Relaxed structures: Fdd2 Au2O3(110) on Fd-3m C(100)

2 cells of Au2O3(110) on 10 of C(100), with [1-10] along [01-2]; the film is strained by +3.4% and −4.3% in the plane and +0.5% along its normal. The learned potential PET-MAD placed the film on the substrate, for up to three pairs of terminations. DFT then relaxed up to 6 Å on each side of the interface, with the rest of the substrate held and the rest of the film rigid, and the same atoms of each slab alone.

The interface (48 Au, 160 C, 20 H and 72 O atoms), relaxed in r2SCAN+rVV10:
300
Lattice="2.5165 7.5494 0 -7.5494 2.5165 0 0 0 53.76" pbc="T T F"
H -2.762 1.26 7.043
H -0.246 1.26 7.043
H -5.279 3.776 7.043
H -2.762 3.776 7.043
H -0.246 3.776 7.043
H -5.279 6.292 7.043
H -2.762 6.293 7.043
H -0.246 6.292 7.043
H -5.279 8.809 7.043
H -2.762 8.809 7.043
H -1.362 1.256 7.808
H -6.395 3.772 7.808
H -3.878 3.772 7.808
H -1.362 3.772 7.808
H 1.155 3.772 7.808
H -3.878 6.288 7.808
H -1.362 6.288 7.808
H 1.155 6.288 7.808
H -3.878 8.805 7.808
H -1.362 8.805 7.808
C -2.368 1.259 8.06
C 0.148 1.259 8.06
C -4.884 3.776 8.06
C -2.368 3.775 8.06
C 0.149 3.775 8.06
C -4.884 6.292 8.06
C -2.368 6.292 8.06
C 0.149 6.292 8.06
C -4.884 8.808 8.06
C -2.368 8.808 8.06
C -5.038 2.517 8.895
C -2.522 2.517 8.895
C -0.005 2.517 8.895
C -5.038 5.034 8.895
C -2.522 5.034 8.895
C -0.005 5.033 8.895
C -2.522 7.55 8.895
C -0.005 7.55 8.895
C 2.511 7.55 8.895
C -5.038 7.55 8.895
C -6.293 2.517 9.794
C -3.776 2.517 9.794
C -1.26 2.517 9.794
C -6.293 5.033 9.794
C -3.776 5.033 9.794
C -1.26 5.033 9.794
C 1.257 5.033 9.794
C -3.776 7.55 9.794
C -1.26 7.55 9.794
C 1.257 7.55 9.794
C -3.774 1.258 10.677
C -1.258 1.258 10.677
C -6.291 3.775 10.677
C -3.774 3.775 10.677
C -1.258 3.774 10.677
C 1.259 3.774 10.677
C -3.774 6.291 10.677
C -1.258 6.291 10.677
C 1.259 6.291 10.677
C -3.774 8.807 10.677
C -2.517 1.258 11.565
C 0 1.258 11.565
C -5.033 3.774 11.565
C -2.517 3.774 11.565
C 0 3.774 11.565
C -5.033 6.291 11.565
C -2.517 6.291 11.565
C 0 6.291 11.565
C -5.033 8.807 11.565
C -2.517 8.807 11.565
C 0 0 12.451
C -5.033 2.517 12.451
C -2.517 2.517 12.451
C 0 2.516 12.451
C -5.033 5.033 12.451
C -2.517 5.033 12.451
C 0 5.033 12.451
C -5.033 7.549 12.451
C -2.517 7.549 12.451
C 0 7.549 12.451
C -6.291 2.517 13.341
C -3.775 2.517 13.341
C -1.258 2.517 13.341
C -6.291 5.033 13.341
C -3.775 5.033 13.341
C -1.258 5.033 13.341
C 1.258 5.033 13.341
C -3.775 7.549 13.341
C -1.258 7.549 13.341
C 1.258 7.549 13.341
C -3.775 1.258 14.231
C -1.258 1.258 14.231
C -6.291 3.775 14.231
C -3.775 3.775 14.231
C -1.258 3.775 14.231
C 1.258 3.775 14.231
C -3.775 6.291 14.231
C -1.258 6.291 14.231
C 1.258 6.291 14.231
C -3.775 8.808 14.231
C -2.517 1.258 15.12
C 0 1.258 15.12
C -5.033 3.775 15.12
C -2.517 3.775 15.12
C 0 3.775 15.12
C -5.033 6.291 15.12
C -2.517 6.291 15.12
C 0 6.291 15.12
C -5.033 8.808 15.12
C -2.516 8.808 15.12
C 0 0 16.01
C -5.033 2.517 16.01
C -2.517 2.517 16.01
C 0 2.516 16.01
C -5.033 5.033 16.01
C -2.517 5.033 16.01
C 0 5.033 16.01
C -5.033 7.549 16.01
C -2.517 7.549 16.01
C 0 7.549 16.01
C -6.291 2.517 16.9
C -3.775 2.517 16.9
C -1.258 2.517 16.9
C -6.291 5.033 16.9
C -3.775 5.033 16.9
C -1.258 5.033 16.9
C 1.258 5.033 16.9
C -3.775 7.549 16.9
C -1.258 7.549 16.9
C 1.258 7.549 16.9
C -1.253 1.25 17.782
C -6.29 3.781 17.798
C -3.78 3.771 17.781
C -1.249 3.774 17.783
C 1.253 3.776 17.804
C -3.782 6.298 17.78
C -1.255 6.298 17.788
C 1.256 6.287 17.803
C -3.78 8.811 17.787
C -1.264 8.803 17.781
C -2.515 3.766 18.626
C -2.52 6.315 18.637
C -2.517 1.222 18.66
C 0.002 1.272 18.683
C -5.036 3.775 18.706
C 0 3.79 18.72
C -5.041 6.277 18.69
C -0.01 6.278 18.721
C -5.037 8.8 18.685
C -2.52 8.832 18.672
C -7.535 2.534 19.544
C -2.493 2.467 19.482
C -2.52 5.044 19.453
C -2.539 7.611 19.539
C -5.034 2.517 19.604
C 0.002 2.542 19.601
C -5.019 5.027 19.614
C -5.039 7.508 19.573
C 0.018 7.512 19.61
C -0.026 5.053 19.663
C -3.724 2.506 20.428
C -1.309 2.524 20.426
C -3.695 5.026 20.399
C -3.786 7.554 20.433
C -6.322 2.515 20.492
C -1.385 5.044 20.459
C -1.361 7.54 20.524
C 1.307 7.536 20.474
C -6.283 5.035 20.557
C 1.292 5.026 20.564
C -3.532 1.247 21.211
C -3.371 3.769 21.202
C -1.7 3.779 21.248
C -3.412 6.296 21.205
C -1.172 1.256 21.259
C -1.797 6.281 21.326
C -4.087 8.793 21.344
C -6.326 3.741 21.395
C 1.249 3.781 21.427
C 1.667 6.311 21.424
O -2.536 1.211 22.059
O -0.081 1.241 22.102
O -3.349 8.76 22.493
O 1.124 6.301 22.652
Au -4.578 3.581 22.782
Au -0.432 3.794 22.807
Au -4.717 6.305 22.85
Au -1.886 6.198 23.366
O -2.809 3.673 23.845
O 1.143 3.514 24.105
O -0.84 1.558 24.439
Au 1.4 7.194 24.607
O -5.319 3.091 24.694
Au -2.975 8.67 24.694
O -3.188 6.698 25.021
O 0.551 5.538 25.167
Au 0.434 2.464 25.639
Au -3.563 3.679 25.653
O -1.929 8.655 26.338
O -2.001 4.612 26.362
O 2.028 7.435 26.441
O -5.712 5.972 26.54
Au -2.92 6.224 27.01
Au 0.847 5.037 27.058
O -0.45 2.282 27.495
O -4.301 3.591 27.557
Au -1.664 0.721 27.746
Au -5.463 1.964 27.765
O -0.248 6.595 27.825
O -3.991 7.809 27.826
O 1.14 4.314 28.904
O -2.635 5.573 28.904
Au -2.802 3.574 28.953
Au -6.576 4.832 28.953
O -2.886 1.593 29.177
O -6.66 2.852 29.177
Au -0.843 6.203 29.7
Au -4.618 7.461 29.7
O -1.481 3.579 30.414
O -5.256 4.837 30.414
O 0.798 7.01 30.416
O -2.977 8.268 30.416
Au -2.546 1.093 31.13
Au -6.321 2.352 31.13
O -1.419 6.012 31.652
O -5.194 7.271 31.652
O 0.176 1.414 31.926
O -3.599 2.672 31.926
Au -2.536 4.374 31.874
Au -6.311 5.632 31.874
O 0.263 7.977 33.003
O -3.511 9.236 33.003
Au 0.097 5.978 33.052
Au -3.678 7.236 33.052
O 0.013 3.998 33.276
O -3.762 5.256 33.276
Au -0.461 1.058 33.798
Au -4.236 2.317 33.798
O -2.595 3.124 34.515
O -6.37 4.382 34.515
O 1.417 5.983 34.513
O -2.357 7.241 34.513
Au 0.352 3.498 35.229
Au -3.422 4.756 35.229
O -1.037 0.868 35.751
O -4.812 2.126 35.751
O -0.7 5.077 36.025
O -4.475 6.335 36.025
Au 0.362 6.779 35.973
Au -3.412 8.037 35.973
O 0.645 2.832 37.102
O -3.129 4.091 37.102
Au -3.296 2.091 37.151
Au -7.07 3.35 37.151
O -0.863 7.661 37.375
O -4.638 8.919 37.375
Au -1.337 4.721 37.897
Au -5.112 5.979 37.897
O -1.975 2.097 38.612
O -5.75 3.355 38.612
O 0.304 5.528 38.614
O -3.471 6.786 38.614
Au -0.524 7.161 39.328
Au -4.298 8.419 39.328
O -1.913 4.53 39.849
O -5.688 5.789 39.849
Au -3.03 2.892 40.072
Au -6.805 4.15 40.072
O 2.198 7.481 40.124
O -1.577 8.74 40.124
Au -0.397 4.496 41.25
Au -4.172 5.754 41.25
O -0.231 6.495 41.201
O -4.005 7.753 41.201
O -0.487 2.515 41.451
O -4.262 3.774 41.451
Au 1.554 7.11 42.014
Au -2.22 8.368 42.014
O -3.098 1.637 42.734
O -6.872 2.896 42.734
O 0.893 4.472 42.726
O -2.882 5.73 42.726
Au -0.15 2.038 43.378
Au -3.924 3.297 43.378
O 0.911 6.907 43.944
O -2.863 8.165 43.944
O -1.218 3.57 44.245
O -4.993 4.828 44.245
Au -0.223 5.297 44.169
Au -3.998 6.555 44.169
O -0.004 1.421 45.358
O -3.779 2.679 45.358
Au -1.421 8.072 45.405
Au -5.196 9.33 45.405
O -1.4 6.131 45.528
O -5.174 7.39 45.528
Au -1.792 2.336 45.789
Au -5.566 3.594 45.789
O -0.007 8.328 46.749
O -3.782 9.586 46.749

The strained slab of Fdd2 Au2O3(110) alone (48 Au and 72 O atoms), relaxed in r2SCAN+rVV10:
120
Lattice="2.5165 7.5494 0 -7.5494 2.5165 0 0 0 38.4" pbc="T T F"
O -1.331 4.803 7.23
O -0.611 1.728 7.252
Au -1.743 3.075 8.149
Au -6.757 3.654 8.464
O -4.345 9.021 8.473
O -0.847 7.493 8.561
Au -2.037 5.93 8.707
O -3.222 4.288 8.843
Au -5.641 7.433 8.841
O 0.84 3.11 8.973
O -1.758 1.971 9.882
O -5.488 3.216 9.996
Au 0.52 7.551 9.999
Au -3.036 8.814 10.016
O -3.159 6.847 10.166
O 0.395 5.608 10.277
Au -3.75 3.929 10.726
Au 0.031 2.702 10.785
O -2.105 4.71 11.444
O 1.88 7.601 11.446
O -5.886 6.032 11.494
O -1.817 8.771 11.548
Au 0.82 5.125 12.195
Au -2.911 6.345 12.155
O -0.558 2.462 12.714
O -4.305 3.705 12.687
Au -1.672 0.83 12.915
Au -5.429 2.072 12.932
O -0.228 6.69 12.979
O -3.977 7.923 12.973
O 1.13 4.43 14.044
O -2.644 5.689 14.044
Au -2.811 3.689 14.093
Au -6.586 4.948 14.093
O -2.895 1.709 14.317
O -6.669 2.968 14.317
Au -0.852 6.319 14.839
Au -4.627 7.577 14.839
O -1.49 3.695 15.554
O -5.265 4.953 15.554
O 0.788 7.126 15.556
O -2.986 8.384 15.556
Au -2.555 1.209 16.27
Au -6.33 2.468 16.27
O -1.428 6.128 16.792
O -5.203 7.387 16.792
Au -2.545 4.49 17.014
Au -6.32 5.748 17.014
O 0.167 1.53 17.066
O -3.608 2.788 17.066
O 0.254 8.093 18.143
O -3.521 9.351 18.143
Au 0.088 6.094 18.192
Au -3.687 7.352 18.192
O 0.004 4.114 18.416
O -3.771 5.372 18.416
Au -0.47 1.174 18.938
Au -4.245 2.433 18.938
O -2.604 3.239 19.655
O -6.379 4.498 19.655
O 1.408 6.099 19.653
O -2.366 7.357 19.653
Au 0.343 3.614 20.369
Au -3.431 4.872 20.369
O -1.046 0.984 20.89
O -4.821 2.242 20.89
Au 0.353 6.894 21.113
Au -3.421 8.153 21.113
O -0.71 5.193 21.165
O -4.484 6.451 21.165
O 0.636 2.948 22.242
O -3.138 4.207 22.242
Au -3.305 2.207 22.291
Au -7.08 3.466 22.291
O -0.872 7.777 22.515
O -4.647 9.035 22.515
Au -1.346 4.837 23.037
Au -5.121 6.095 23.037
O -1.984 2.212 23.752
O -5.759 3.471 23.752
O 0.294 5.644 23.753
O -3.48 6.902 23.753
Au -0.533 7.277 24.467
Au -4.308 8.535 24.467
O -1.922 4.646 24.989
O -5.697 5.905 24.989
Au -3.039 3.008 25.211
Au -6.814 4.266 25.211
O 2.189 7.597 25.264
O -1.586 8.855 25.264
O -0.24 6.611 26.341
O -4.014 7.869 26.341
Au -0.406 4.612 26.39
Au -4.181 5.87 26.39
O -0.497 2.631 26.591
O -4.271 3.89 26.591
Au 1.545 7.226 27.154
Au -2.229 8.484 27.154
O -3.107 1.753 27.874
O -6.882 3.011 27.874
O 0.884 4.588 27.866
O -2.891 5.846 27.866
Au -0.159 2.154 28.518
Au -3.934 3.413 28.518
O 0.902 7.023 29.084
O -2.872 8.281 29.084
Au -0.232 5.413 29.309
Au -4.007 6.671 29.309
O -1.228 3.685 29.385
O -5.002 4.944 29.385
O -0.014 1.537 30.498
O -3.788 2.795 30.498
Au -1.431 8.188 30.545
Au -5.205 9.446 30.545
O -1.409 6.247 30.668
O -5.184 7.505 30.668
Au -1.801 2.452 30.928
Au -5.575 3.71 30.928
O -2.533 0.895 31.889
O -6.308 2.153 31.889
